Relaxed structures from a DFT study of a recoiling O atom in SiO2; α-quartz structure, bonded to 2 Si, 180-atom cell at 0 K, 54° from pointing at a bonded neighbour, on a line that passes 1.3 Å from the Si atom 1.0 Å ahead

They can include metastable forms, forms that only their symmetry keeps from distorting, and reference structures, such as a clean host or a free molecule. Many lattices were held, and may come from another functional. Learned potentials proposed many of the starting structures, and made any amorphous part.

A supercell after a recoil (120 O and 60 Si atoms), relaxed in r2SCAN:
180
Lattice="2.4538 -12.7503 5.4025 12.269 4.2501 -5.4025 -4.9076 8.5002 10.8049" pbc="T T T"
O 10.578 4.994 -2.833
O 8.597 3.244 -2.507
O 11.266 -1.17 -2.359
Si 9.568 4.311 -1.771
Si 12.191 -0.008 -1.715
Si 7.323 0.002 -1.638
O 6.309 1.127 -1.076
O 11.211 1.137 -1.129
O 8.63 5.435 -1.085
O 3.384 -0.599 -0.591
O 10.459 3.598 -0.628
O 5.655 3.633 -0.533
O 8.25 -0.547 -0.426
Si 3.864 -2.018 0.014
Si 11.07 2.261 0.027
Si 11.134 -6.23 0.098
Si 8.758 -1.993 0.097
Si 6.224 2.258 0.084
Si 8.656 6.531 0.106
O 5.356 -1.83 0.606
O 10.268 -1.846 0.64
O 7.736 -5.967 0.722
O 12.628 -5.972 0.66
O 2.821 2.44 0.687
O 7.687 2.552 0.704
O 10.16 6.752 0.655
O 2.863 -2.497 1.203
O 10.111 1.723 1.221
O 10.178 -6.65 1.34
O 7.793 -2.508 1.296
O 0.343 1.749 1.252
O 5.266 1.702 1.264
O 7.728 6.011 1.327
Si 1.377 -2.305 1.822
Si 6.287 -2.285 1.847
Si 8.693 -6.427 1.943
Si 13.61 -6.424 1.868
Si 11.185 -2.261 1.904
Si 3.791 1.93 1.878
Si 8.662 2.007 1.878
Si 6.222 6.194 1.881
O 5.675 4.765 2.404
O 0.892 -3.684 2.518
O 5.74 -3.668 2.475
O 10.703 -3.663 2.55
O 3.27 0.536 2.502
O 8.107 0.633 2.517
O 7.912 9.071 2.532
O 8.145 -7.801 2.588
O 6.279 -9.617 3.01
O 3.811 -5.353 3.047
O 1.336 -1.147 2.961
O 6.246 -1.148 3.001
O 11.049 -1.111 3.042
O 8.701 -5.28 3.087
O 3.825 3.029 3.066
O 8.735 3.112 3.059
O 6.194 7.219 3.14
Si 2.252 -0.001 3.638
Si 4.788 4.192 3.633
Si 7.186 -8.475 3.705
Si 2.349 -8.445 3.719
Si 4.788 -4.221 3.665
Si 9.703 -4.18 3.721
Si 7.132 0.033 3.657
Si 9.661 4.284 3.668
Si 7.082 8.421 3.756
O 1.34 1.211 4.203
O 3.869 -3.044 4.286
O 8.861 -2.943 4.318
O 6.182 1.176 4.282
O 3.865 5.332 4.292
O 8.719 5.443 4.279
O 6.221 -7.368 4.383
O 6.109 9.545 4.387
O 1.563 -7.263 4.485
O 3.32 -9.165 4.79
O 5.734 -4.827 4.827
O 5.767 3.668 4.805
O 3.236 7.755 4.775
O 0.83 -4.801 4.917
O 10.558 -4.82 4.931
O 3.086 -0.596 4.889
O 8.003 -0.537 4.889
O 0.74 3.675 4.918
O 8.111 7.907 4.901
Si 1.303 2.256 5.442
Si 3.924 6.458 5.448
Si 3.799 -10.543 5.471
Si 6.252 -6.197 5.506
Si 3.668 -1.978 5.489
Si 8.525 -1.92 5.52
Si 6.221 2.275 5.474
Si 8.722 6.525 5.482
Si 6.228 10.722 5.495
Si 1.438 -6.123 5.626
O 0.917 6.744 6.015
O 5.421 6.756 5.996
O 7.752 10.861 6.008
O 7.758 -5.993 6.071
O 0.242 -1.641 6.074
O 2.767 2.493 6.083
O 7.684 2.512 6.111
O 5.058 -1.642 6.226
O 2.856 -5.761 6.329
O 9.771 -1.504 6.448
O 7.454 -2.627 6.492
O 2.644 -2.58 6.591
O 0.334 1.66 6.593
O 5.231 1.803 6.662
O 7.814 5.971 6.706
O -0.398 6.795 6.66
O 0.438 -6.658 6.788
O 5.303 -6.602 6.751
O 10.14 1.895 6.754
O 3.142 5.923 6.773
O 5.288 10.341 6.753
Si 1.209 -2.219 7.236
Si -1.116 1.977 7.225
Si 6.102 -2.271 7.289
Si 3.752 2.016 7.275
Si 8.648 2.096 7.345
Si 6.315 6.23 7.257
Si 3.765 10.498 7.262
Si 10.863 -2.264 7.353
Si 1.663 6.152 7.375
Si 3.909 -6.219 7.504
O 5.572 -3.662 7.901
O 0.602 -3.563 7.892
O -1.678 0.617 7.884
O 3.248 0.632 7.929
O 1.01 4.783 7.914
O 5.726 4.853 7.864
O 8.129 0.721 8.002
O 3.353 9.131 8.013
O 3.384 -7.622 8.134
O 1.469 -9.473 8.344
O 6.344 -1.175 8.45
O 1.336 -1.114 8.403
O -0.999 3.125 8.354
O 3.791 3.148 8.431
O 8.652 3.252 8.488
O 1.592 7.26 8.546
Si 4.676 -4.475 8.993
Si -0.038 4.231 9.028
Si 4.775 4.271 9.044
Si 2.36 -8.377 9.125
Si -0.321 -4.172 9.066
Si 2.341 -0.049 9.079
Si 7.224 -0.005 9.124
Si -2.554 8.455 9.096
O -0.996 5.387 9.625
O 1.363 -7.271 9.745
O 3.679 -3.389 9.704
O -1.258 -3.051 9.749
O 3.847 5.436 9.685
O 1.433 1.057 9.819
O 6.229 1.062 9.822
O 3.316 -0.786 10.135
O 0.623 -4.794 10.227
O 8.218 -0.631 10.239
O 0.825 3.587 10.231
O 5.713 3.629 10.197
O -1.666 -0.524 10.263
Si 3.748 -2.193 10.808
Si 0.948 -6.229 10.879
Si -1.187 -1.92 10.916
Si 1.364 2.236 10.92
O 5.248 -2 11.393
O -2.044 2.511 11.439
O 0.318 -1.73 11.472
O -0.212 -6.876 11.755
O 2.76 -2.54 12.043
O 0.382 1.778 12.122
Si 1.295 -2.247 12.658
Si -1.113 2.025 12.681
O 0.714 -3.61 13.289
O -1.664 0.644 13.308
O -0.978 -5.532 13.952
O -1.092 -3.212 15.161

A supercell after a recoil (120 O and 60 Si atoms), relaxed in r2SCAN:
180
Lattice="2.4538 -12.7503 5.4025 12.269 4.2501 -5.4025 -4.9076 8.5002 10.8049" pbc="T T T"
O 10.58 5.009 -2.841
O 8.612 3.241 -2.495
O 11.281 -1.192 -2.359
Si 9.583 4.317 -1.771
Si 7.325 -0.007 -1.657
Si 12.185 -0.017 -1.707
O 6.302 1.107 -1.091
O 11.195 1.127 -1.135
O 8.649 5.442 -1.082
O 10.6 -4.865 -0.596
O 3.339 -0.626 -0.615
O 5.622 3.602 -0.569
O 10.493 3.607 -0.64
O 8.252 -0.549 -0.444
Si 3.847 -2.026 0.005
Si 11.076 2.257 0.019
Si 11.142 -6.213 0.107
Si 8.742 -2.004 0.068
Si 6.215 2.243 0.063
Si 8.656 6.545 0.104
O 10.254 -1.876 0.608
O 5.337 -1.814 0.594
O 12.609 -5.902 0.71
O 2.829 2.438 0.696
O 7.675 2.556 0.683
O 10.153 6.77 0.668
O 2.859 -2.512 1.204
O 10.104 1.739 1.209
O 10.182 -6.689 1.324
O 7.774 -2.515 1.264
O 5.271 1.686 1.255
O 7.719 6.021 1.316
Si 1.377 -2.314 1.832
Si 6.276 -2.272 1.83
Si 8.694 -6.475 1.918
Si 13.606 -6.39 1.89
Si 11.157 -2.285 1.88
Si 3.802 1.917 1.879
Si 8.652 2.02 1.861
Si 6.215 6.189 1.877
O 5.686 4.754 2.402
O 8.131 -7.858 2.532
O 0.892 -3.69 2.532
O 10.661 -3.68 2.532
O 5.724 -3.649 2.464
O 3.275 0.524 2.496
O 8.101 0.648 2.505
O 7.903 9.066 2.525
O 6.234 -9.623 2.962
O 3.818 -5.349 3.037
O 1.344 -1.157 2.971
O 6.253 -1.139 2.987
O 11.002 -1.116 2.993
O 8.719 3.126 3.041
O 8.706 -5.356 3.088
O 3.848 3.009 3.074
O 6.184 7.216 3.135
Si 2.265 -0.011 3.641
Si 4.806 4.179 3.635
Si 9.666 4.282 3.648
Si 7.163 -8.5 3.664
Si 2.38 -8.428 3.723
Si 4.788 -4.215 3.658
Si 9.669 -4.215 3.703
Si 7.148 0.03 3.652
Si 7.074 8.416 3.751
O 1.356 1.204 4.203
O 6.225 -7.368 4.345
O 3.861 -3.056 4.296
O 8.76 -3.013 4.276
O 6.202 1.162 4.305
O 3.88 5.323 4.284
O 8.731 5.446 4.263
O 6.11 9.543 4.387
O 1.607 -7.243 4.5
O 3.356 -9.138 4.796
O 5.746 -4.822 4.812
O 5.786 3.658 4.808
O 3.284 7.758 4.769
O 0.809 -4.798 4.94
O 10.552 -4.806 4.924
O 3.108 -0.606 4.887
O 8.036 -0.554 4.867
O 0.784 3.678 4.914
O 8.102 7.899 4.896
Si 1.319 2.251 5.44
Si 3.944 6.447 5.442
Si 3.804 -10.524 5.481
Si 6.242 -6.207 5.481
Si 3.683 -1.985 5.497
Si 8.551 -1.951 5.477
Si 6.238 2.268 5.488
Si 8.721 6.518 5.473
Si 6.231 10.719 5.496
Si 1.43 -6.115 5.651
O 5.44 6.74 5.996
O 0.994 6.768 5.956
O 7.752 10.853 6.02
O 7.736 -6.007 6.076
O 0.253 -1.675 6.071
O 2.777 2.479 6.092
O 7.701 2.507 6.124
O 5.092 -1.663 6.208
O 9.905 -1.608 6.273
O 2.809 -5.701 6.402
O 7.519 -2.577 6.545
O 2.663 -2.575 6.61
O 0.331 1.659 6.576
O -0.303 6.987 6.591
O 2.791 -10.954 6.665
O 5.265 -6.608 6.704
O 5.245 1.795 6.673
O 10.161 1.891 6.734
O 7.823 5.949 6.697
O 0.416 -6.688 6.783
O 3.157 5.898 6.761
O 5.289 10.342 6.751
Si 1.214 -2.244 7.244
Si -1.114 1.972 7.219
Si 6.133 -2.254 7.297
Si 10.901 -2.29 7.34
Si 3.762 1.994 7.279
Si 8.677 2.096 7.349
Si 1.672 6.152 7.34
Si 6.327 6.209 7.256
Si 3.767 10.503 7.263
Si 3.91 -6.201 7.514
O 0.611 -3.591 7.904
O 5.612 -3.646 7.913
O -1.674 0.602 7.858
O 3.259 0.601 7.918
O 0.96 4.801 7.851
O 5.733 4.831 7.861
O 8.174 0.709 7.999
O 3.351 9.13 7.998
O 3.385 -7.607 8.14
O 1.47 -9.458 8.386
O 1.33 -1.131 8.406
O -0.984 3.095 8.373
O 3.79 3.125 8.437
O 6.337 -1.145 8.454
O 8.695 3.249 8.498
O 1.61 7.243 8.526
Si 4.716 -4.471 8.997
Si -0.367 -4.194 9.042
Si -0.034 4.232 9.008
Si 4.768 4.261 9.037
Si 2.379 -8.363 9.148
Si 2.338 -0.063 9.071
Si 7.248 0.007 9.121
Si -2.602 8.455 9.088
O -1.001 5.371 9.623
O 3.708 -3.394 9.709
O -1.307 -3.054 9.691
O 3.828 5.431 9.65
O 1.396 -7.262 9.795
O 1.436 1.066 9.789
O 6.282 1.102 9.811
O 3.308 -0.795 10.136
O 0.516 -4.83 10.237
O 8.226 -0.633 10.24
O -1.657 -0.534 10.237
O 0.88 3.617 10.191
Si 3.752 -2.197 10.813
Si 0.985 -6.207 10.918
Si -1.186 -1.942 10.872
Si 1.381 2.251 10.886
O 5.248 -1.985 11.399
O 0.342 -1.815 11.385
O -2.05 2.516 11.434
O 2.848 2.522 11.501
O -0.047 -6.905 11.915
O 2.763 -2.559 12.045
O 0.387 1.809 12.086
Si 1.281 -2.277 12.626
Si -1.104 2.036 12.665
O 0.682 -3.622 13.282
O -1.644 0.655 13.3
O -1.077 -5.493 13.934
O -1.106 -3.196 15.176
